Relaxed surfaces of Fe2Au (I4/mmm)

Miller indices refer to the conventional cell with roughly a = 2.9 Å, c = 29.7 Å. A slab's termination, or an adsorbate's site, needn't be the most stable one. Unless it was free, the lattice is the bulk crystal's, which may come from another functional.

A (001) slab (6 Au and 12 Fe atoms, net moment 0.1 μB), relaxed in r2SCAN with the first 9 atoms held:
18
Lattice="2.9052 0 0 0 2.9052 0 0 0 41.5357" pbc="T T F"
Au 0 0 5.843
Fe 1.453 1.453 7.595
Fe 0 0 8.995
Fe 1.453 1.453 10.396
Fe 0 0 11.816
Fe 1.453 1.453 13.224
Fe 0 0 14.607
Au 1.453 1.453 16.352
Au 0 0 18.463
Au 1.453 1.453 20.577
Fe 0 0 22.324
Fe 1.453 1.453 23.708
Fe 0 0 25.116
Fe 1.453 1.453 26.535
Fe 0 0 27.944
Fe 1.453 1.453 29.336
Au 0 0 31.092
Au 1.453 1.453 33.164

A (001) slab with F added as an adsorbate (30 Au, 1 F and 60 Fe atoms, net moment 0.1 μB), relaxed in r2SCAN with the first 45 atoms held:
91
Lattice="2.9052 5.8103 0 -5.8103 2.9052 0 0 0 41.5357" pbc="T T F"
Au -1.453 1.453 5.885
Au -4.358 4.358 5.885
Au -1.453 4.358 5.885
Au 1.453 4.358 5.885
Au -1.453 7.263 5.885
Au 0 0 7.958
Au -2.905 2.905 7.958
Au 0 2.905 7.958
Au -2.905 5.81 7.958
Au 0 5.81 7.958
Fe -1.453 1.453 9.715
Fe -4.358 4.358 9.715
Fe -1.453 4.358 9.715
Fe 1.453 4.358 9.715
Fe -1.453 7.263 9.715
Fe 0 0 11.098
Fe -2.905 2.905 11.098
Fe 0 2.905 11.098
Fe -2.905 5.81 11.098
Fe 0 5.81 11.098
Fe -1.453 1.453 12.507
Fe -4.358 4.358 12.507
Fe -1.453 4.358 12.507
Fe 1.453 4.358 12.507
Fe -1.453 7.263 12.507
Fe 0 0 13.926
Fe -2.905 2.905 13.926
Fe 0 2.905 13.926
Fe -2.905 5.81 13.926
Fe 0 5.81 13.926
Fe -1.453 1.453 15.335
Fe -4.358 4.358 15.335
Fe -1.453 4.358 15.335
Fe 1.453 4.358 15.335
Fe -1.453 7.263 15.335
Fe 0 0 16.718
Fe -2.905 2.905 16.718
Fe 0 2.905 16.718
Fe -2.905 5.81 16.718
Fe 0 5.81 16.718
Au -1.453 1.453 18.463
Au -4.358 4.358 18.463
Au -1.453 4.358 18.463
Au 1.453 4.358 18.463
Au -1.453 7.263 18.463
Au -5.81 2.905 20.573
Au -2.902 2.904 20.573
Au 0.002 2.906 20.574
Au -2.903 5.809 20.573
Au 0.001 5.808 20.574
Au -1.449 1.451 22.683
Au -4.354 4.356 22.68
Au -1.449 4.356 22.685
Au 1.457 4.356 22.685
Au -1.449 7.261 22.68
Fe -5.805 2.903 24.427
Fe -2.903 2.904 24.427
Fe 0.004 2.902 24.427
Fe -2.901 5.809 24.426
Fe 0.004 5.811 24.427
Fe -1.448 1.45 25.811
Fe -4.353 4.355 25.813
Fe -1.449 4.355 25.811
Fe 1.458 4.355 25.811
Fe -1.449 7.26 25.813
Fe -5.807 2.903 27.221
Fe -2.9 2.9 27.22
Fe 0.004 2.902 27.219
Fe -2.9 5.807 27.221
Fe 0.004 5.807 27.219
Fe -1.448 1.449 28.642
Fe -4.351 4.346 28.648
Fe -1.453 4.354 28.64
Fe 1.463 4.355 28.64
Fe -1.45 7.268 28.649
Fe 0.004 2.901 30.03
Fe -2.9 5.807 30.048
Fe 0.006 5.807 30.031
Fe -2.896 2.907 30.061
Fe -2.906 8.708 30.062
Fe -4.366 4.394 31.421
Fe -1.432 7.221 31.424
Fe -1.45 1.453 31.464
Fe -1.404 4.34 31.463
Fe 1.414 4.367 31.461
Au 2.839 5.812 33.15
Au -2.83 2.902 33.153
Au 0.048 2.907 33.242
Au -2.9 5.808 33.172
Au -0.037 5.796 33.24
F -4.354 2.903 34.781

A (001) slab with F added as an adsorbate (30 Au, 1 F and 60 Fe atoms), relaxed in r2SCAN with the first 45 atoms held:
91
Lattice="2.9052 5.8103 0 -5.8103 2.9052 0 0 0 41.5357" pbc="T T F"
Au -1.453 1.453 5.885
Au -4.358 4.358 5.885
Au -1.453 4.358 5.885
Au 1.453 4.358 5.885
Au -1.453 7.263 5.885
Au 0 0 7.958
Au -2.905 2.905 7.958
Au 0 2.905 7.958
Au -2.905 5.81 7.958
Au 0 5.81 7.958
Fe -1.453 1.453 9.715
Fe -4.358 4.358 9.715
Fe -1.453 4.358 9.715
Fe 1.453 4.358 9.715
Fe -1.453 7.263 9.715
Fe 0 0 11.098
Fe -2.905 2.905 11.098
Fe 0 2.905 11.098
Fe -2.905 5.81 11.098
Fe 0 5.81 11.098
Fe -1.453 1.453 12.507
Fe -4.358 4.358 12.507
Fe -1.453 4.358 12.507
Fe 1.453 4.358 12.507
Fe -1.453 7.263 12.507
Fe 0 0 13.926
Fe -2.905 2.905 13.926
Fe 0 2.905 13.926
Fe -2.905 5.81 13.926
Fe 0 5.81 13.926
Fe -1.453 1.453 15.335
Fe -4.358 4.358 15.335
Fe -1.453 4.358 15.335
Fe 1.453 4.358 15.335
Fe -1.453 7.263 15.335
Fe 0 0 16.718
Fe -2.905 2.905 16.718
Fe 0 2.905 16.718
Fe -2.905 5.81 16.718
Fe 0 5.81 16.718
Au -1.453 1.453 18.463
Au -4.358 4.358 18.463
Au -1.453 4.358 18.463
Au 1.453 4.358 18.463
Au -1.453 7.263 18.463
Au 0 0.001 20.578
Au -2.904 2.905 20.578
Au 0 2.905 20.579
Au -2.906 5.81 20.578
Au 0 5.809 20.578
Au -1.453 1.452 22.692
Au -4.358 4.358 22.692
Au -1.453 4.358 22.692
Au 1.453 4.358 22.692
Au -1.453 7.263 22.688
Fe -2.906 2.905 24.438
Fe 0 2.905 24.438
Fe -2.904 5.811 24.438
Fe -0.001 5.812 24.438
Fe -2.905 8.714 24.438
Fe -1.453 1.452 25.824
Fe -4.358 4.358 25.824
Fe -1.453 4.358 25.824
Fe 1.453 4.358 25.824
Fe -1.453 7.263 25.825
Fe -0.001 0.001 27.233
Fe -2.904 2.906 27.233
Fe 0 2.905 27.233
Fe -2.907 5.81 27.233
Fe 0.001 5.809 27.233
Fe -1.456 1.451 28.657
Fe -4.356 4.354 28.657
Fe -1.454 4.361 28.657
Fe 1.456 4.359 28.657
Fe -1.453 7.263 28.658
Fe -0.002 0.001 30.061
Fe -2.904 2.907 30.061
Fe 0 2.905 30.051
Fe -2.906 5.808 30.061
Fe 0.002 5.809 30.061
Fe -1.453 7.263 31.41
Fe -1.427 1.456 31.476
Fe -1.449 4.333 31.476
Fe -4.361 4.383 31.476
Fe 1.427 4.355 31.476
Au -0.012 0.043 33.183
Au -2.862 2.917 33.183
Au -2.948 5.798 33.183
Au 0.012 5.767 33.183
Au 0 2.905 33.282
F -1.453 7.263 34.574

A (001) slab (30 Au and 60 Fe atoms, net moment 0.3 μB), relaxed in r2SCAN with the first 45 atoms held:
90
Lattice="2.9052 5.8103 0 -5.8103 2.9052 0 0 0 41.5357" pbc="T T F"
Au -1.453 1.453 5.885
Au -4.358 4.358 5.885
Au -1.453 4.358 5.885
Au 1.453 4.358 5.885
Au -1.453 7.263 5.885
Au 0 0 7.958
Au -2.905 2.905 7.958
Au 0 2.905 7.958
Au -2.905 5.81 7.958
Au 0 5.81 7.958
Fe -1.453 1.453 9.715
Fe -4.358 4.358 9.715
Fe -1.453 4.358 9.715
Fe 1.453 4.358 9.715
Fe -1.453 7.263 9.715
Fe 0 0 11.098
Fe -2.905 2.905 11.098
Fe 0 2.905 11.098
Fe -2.905 5.81 11.098
Fe 0 5.81 11.098
Fe -1.453 1.453 12.507
Fe -4.358 4.358 12.507
Fe -1.453 4.358 12.507
Fe 1.453 4.358 12.507
Fe -1.453 7.263 12.507
Fe 0 0 13.926
Fe -2.905 2.905 13.926
Fe 0 2.905 13.926
Fe -2.905 5.81 13.926
Fe 0 5.81 13.926
Fe -1.453 1.453 15.335
Fe -4.358 4.358 15.335
Fe -1.453 4.358 15.335
Fe 1.453 4.358 15.335
Fe -1.453 7.263 15.335
Fe 0 0 16.718
Fe -2.905 2.905 16.718
Fe 0 2.905 16.718
Fe -2.905 5.81 16.718
Fe 0 5.81 16.718
Au -1.453 1.453 18.463
Au -4.358 4.358 18.463
Au -1.453 4.358 18.463
Au 1.453 4.358 18.463
Au -1.453 7.263 18.463
Au -5.809 2.905 20.572
Au -2.904 2.905 20.572
Au 0.001 2.905 20.572
Au -2.904 5.81 20.572
Au 0.001 5.81 20.572
Au -1.451 1.452 22.68
Au -4.356 4.357 22.68
Au -1.451 4.357 22.68
Au 1.454 4.357 22.68
Au -1.451 7.262 22.68
Fe -5.809 2.904 24.423
Fe -2.904 2.904 24.423
Fe 0.002 2.904 24.423
Fe -2.904 5.809 24.423
Fe 0.002 5.809 24.423
Fe -1.45 1.451 25.809
Fe -4.356 4.356 25.809
Fe -1.451 4.356 25.81
Fe 1.455 4.356 25.809
Fe -1.451 7.261 25.809
Fe -5.808 2.904 27.217
Fe -2.903 2.904 27.217
Fe 0.002 2.904 27.217
Fe -2.903 5.809 27.217
Fe 0.002 5.809 27.217
Fe -1.45 1.451 28.641
Fe -4.356 4.356 28.641
Fe -1.45 4.356 28.641
Fe 1.455 4.356 28.641
Fe -1.45 7.261 28.641
Fe -5.808 2.904 30.043
Fe -2.903 2.903 30.043
Fe 0.002 2.903 30.043
Fe -2.903 5.809 30.043
Fe 0.002 5.809 30.043
Fe -1.451 1.451 31.446
Fe -4.355 4.355 31.445
Fe -1.451 4.356 31.446
Fe 1.456 4.357 31.445
Fe -1.451 7.263 31.445
Au -5.809 2.904 33.199
Au -2.902 2.904 33.199
Au 0.002 2.904 33.196
Au -2.903 5.809 33.197
Au 0.002 5.808 33.196
